Relaxed structures: P63/mmc MoTe2(0001) on I4/mmm Ba2PbO4(001)

5 cells of MoTe2(0001) on 3 of Ba2PbO4(001), with [1-100] along [1-10]; the film is strained by +3.1% and −0.8% in the plane and −0.9% along its normal. The learned potential PET-MAD placed the film on the substrate, for up to three pairs of terminations. DFT then relaxed up to 6 Å on each side of the interface, with the rest of the substrate held and the rest of the film rigid, and the same atoms of each slab alone.

The interface (18 Ba, 20 Mo, 36 O, 9 Pb and 40 Te atoms), relaxed in r2SCAN+rVV10:
123
Lattice="4.3103 4.3103 0 -8.6206 4.3103 0 0 0 60.48" pbc="T T F"
O -0.006 0.004 7.646
O -4.316 4.314 7.646
O -0.006 4.314 7.646
Ba -2.156 2.153 7.864
Ba -6.466 6.463 7.864
Ba -2.156 6.463 7.864
Pb -0.002 0.002 9.773
O -0.011 2.157 9.763
O -6.468 4.306 9.765
Pb -4.312 4.312 9.773
O -2.158 4.306 9.765
Pb -0.002 4.312 9.773
O 2.152 4.306 9.765
O -4.321 6.467 9.763
O -0.011 6.467 9.763
Ba -2.162 2.151 11.697
Ba 2.148 2.151 11.697
Ba -2.162 6.462 11.697
O -0.002 0.007 11.93
O -4.312 4.317 11.93
O -0.002 4.317 11.93
O -2.155 2.155 14.229
O 2.155 2.155 14.229
O -2.155 6.465 14.229
Ba 0 0 14.473
Ba -4.31 4.31 14.473
Ba 0 4.31 14.473
O -4.31 2.155 16.39
Pb -2.155 2.155 16.39
O 0 2.155 16.39
Pb 2.155 2.155 16.39
O -6.466 4.31 16.39
O -2.155 4.31 16.39
O 2.155 4.31 16.39
O -4.31 6.465 16.39
Pb -2.155 6.465 16.39
Ba 0 0 18.308
Ba -4.31 4.31 18.308
Ba 0 4.31 18.308
O -2.155 2.155 18.551
O 2.155 2.155 18.551
O -2.155 6.465 18.551
O -8.543 4.358 20.846
O -4.376 4.206 20.872
O 0.009 4.371 20.861
Ba -2.17 2.155 21.09
Ba -6.477 6.445 21.089
Ba -2.119 6.482 21.091
O -4.308 6.465 22.904
O 0.013 2.151 23.006
Pb -8.609 4.31 23
Pb -4.309 4.308 23.032
O -2.148 4.304 22.968
Pb 0.008 4.314 23.02
O 2.159 4.322 22.965
O -6.46 4.304 23.131
O -4.302 2.158 23.153
Ba -2.082 2.166 24.895
Ba 2.216 2.233 24.901
Ba -2.23 6.407 24.904
O -0.015 4.196 25.149
O 4.18 4.216 25.128
O -4.182 4.497 25.151
Te 0.858 1.294 28.225
Te -5.147 3.04 28.227
Te -1.72 3.91 28.22
Te 1.723 4.748 28.217
Te -4.295 6.472 28.218
Mo -1.135 1.9 29.996
Mo 2.324 2.757 29.997
Mo -7.163 3.615 29.999
Mo -3.713 4.484 30.004
Mo -0.265 5.34 29.999
Te 0.868 1.307 31.771
Te -5.164 3.03 31.778
Te -1.714 3.894 31.78
Te 1.735 4.754 31.775
Te -4.303 6.482 31.78
Te -1.118 1.91 35.265
Te 2.33 2.772 35.265
Te -7.153 3.634 35.265
Te -3.704 4.496 35.265
Te -0.256 5.358 35.265
Mo 0.883 1.323 37.046
Mo -5.151 3.047 37.046
Mo -1.703 3.909 37.046
Mo 1.745 4.772 37.046
Mo -4.289 6.496 37.046
Te -1.119 1.908 38.829
Te 2.329 2.771 38.829
Te -7.154 3.632 38.829
Te -3.705 4.495 38.829
Te -0.257 5.357 38.829
Te 0.878 1.319 42.323
Te -5.156 3.044 42.323
Te -1.708 3.906 42.323
Te 1.741 4.768 42.323
Te -4.294 6.492 42.323
Mo -1.123 1.906 44.105
Mo 2.325 2.768 44.105
Mo -7.158 3.63 44.105
Mo -3.71 4.492 44.105
Mo -0.261 5.354 44.105
Te 0.88 1.318 45.885
Te -5.155 3.042 45.885
Te -1.706 3.905 45.885
Te 1.742 4.766 45.885
Te -4.292 6.491 45.885
Te -1.098 1.928 49.281
Te 2.35 2.79 49.281
Te -7.133 3.652 49.281
Te -3.684 4.514 49.281
Te -0.236 5.376 49.281
Mo 0.903 1.345 51.058
Mo -5.131 3.069 51.058
Mo -1.683 3.931 51.058
Mo 1.765 4.793 51.058
Mo -4.269 6.517 51.058
Te -1.096 1.929 52.836
Te 2.353 2.791 52.836
Te -7.13 3.653 52.836
Te -3.682 4.515 52.836
Te -0.234 5.377 52.836

The strained slab of P63/mmc MoTe2(0001) alone (20 Mo and 40 Te atoms), relaxed in r2SCAN+rVV10:
60
Lattice="4.3103 4.3103 0 -8.6206 4.3103 0 0 0 38.4" pbc="T T F"
Te 0.909 1.324 6.942
Te -5.125 3.049 6.942
Te -1.677 3.909 6.942
Te 1.77 4.772 6.942
Te -4.264 6.496 6.941
Mo -1.095 1.912 8.718
Mo 2.353 2.774 8.718
Mo -7.13 3.636 8.718
Mo -3.68 4.499 8.719
Mo -0.232 5.361 8.719
Te 0.907 1.324 10.497
Te -5.127 3.049 10.497
Te -1.678 3.911 10.498
Te 1.77 4.773 10.497
Te -4.266 6.498 10.498
Te -1.075 1.934 13.887
Te 2.374 2.796 13.887
Te -7.109 3.658 13.887
Te -3.661 4.52 13.887
Te -0.213 5.382 13.887
Mo 0.927 1.347 15.669
Mo -5.107 3.071 15.669
Mo -1.659 3.934 15.669
Mo 1.789 4.796 15.669
Mo -4.245 6.52 15.669
Te -1.076 1.933 17.452
Te 2.373 2.795 17.452
Te -7.11 3.657 17.452
Te -3.662 4.519 17.452
Te -0.214 5.381 17.452
Te 0.922 1.344 20.946
Te -5.112 3.068 20.946
Te -1.664 3.93 20.946
Te 1.784 4.792 20.946
Te -4.25 6.516 20.946
Mo -1.08 1.93 22.728
Mo 2.369 2.792 22.728
Mo -7.114 3.654 22.728
Mo -3.666 4.516 22.728
Mo -0.218 5.378 22.728
Te 0.924 1.342 24.508
Te -5.111 3.067 24.508
Te -1.663 3.929 24.508
Te 1.786 4.791 24.508
Te -4.249 6.515 24.508
Te -1.055 1.952 27.904
Te 2.394 2.814 27.904
Te -7.089 3.676 27.904
Te -3.641 4.538 27.904
Te -0.193 5.4 27.904
Mo 0.947 1.369 29.681
Mo -5.088 3.093 29.681
Mo -1.639 3.955 29.681
Mo 1.809 4.817 29.681
Mo -4.225 6.541 29.681
Te -1.052 1.953 31.459
Te 2.396 2.815 31.459
Te -7.087 3.677 31.459
Te -3.638 4.539 31.459
Te -0.19 5.401 31.459
